Relaxed point defects in ScY2SiC (Cmcm)

Each is one defect in a periodic cell, named by the atoms that it adds and removes. Nearby atoms may have rearranged, and its site needn't be the most stable one. Unless it was free, the lattice is the bulk crystal's, which may come from another functional.

One interstitial He atom (C8HeSc8Si8Y16, net moment 0.9 μB), relaxed in r2SCAN with the lattice free:
41
Lattice="7.2377 0 0 0 0 9.0225 -10.8565 -12.6029 0" pbc="T T T"
C -1.796 -6.271 0.014
C 1.823 -6.258 0.025
C -7.207 -12.563 0.052
C -3.623 -12.563 0.052
Y 5.442 -1.611 0.407
Y -3.61 -7.87 0.498
Y 0.018 -7.87 0.498
Y 1.823 -1.565 0.512
Sc -7.31 -11.765 2.27
Sc -3.519 -11.765 2.27
Si -5.415 -9.657 2.27
Si -1.796 -9.585 2.27
Sc -1.796 -5.575 2.27
Sc 1.823 -5.522 2.27
Si -0.033 -3.324 2.27
Si 3.678 -3.324 2.27
He 5.442 -0.401 2.27
Y -3.61 -7.87 4.043
Y 0.018 -7.87 4.043
Y 1.823 -1.565 4.029
Y 5.442 -1.611 4.134
C -7.207 -12.563 4.489
C -3.623 -12.563 4.489
C -1.796 -6.271 4.527
C 1.823 -6.258 4.516
Y -9.034 -10.955 5.019
Y -5.415 -10.948 5.02
Y -3.604 -4.663 5.008
Y 0.012 -4.663 5.008
Si -7.228 -9.193 6.782
Si -3.602 -9.193 6.782
Sc -5.415 -6.974 6.782
Sc -1.796 -6.976 6.782
Si -1.796 -2.913 6.782
Si 1.823 -2.884 6.782
Sc 0.019 -0.667 6.782
Sc 3.627 -0.667 6.782
Y -9.034 -10.955 8.544
Y -5.415 -10.948 8.543
Y -3.604 -4.663 8.555
Y 0.012 -4.663 8.555
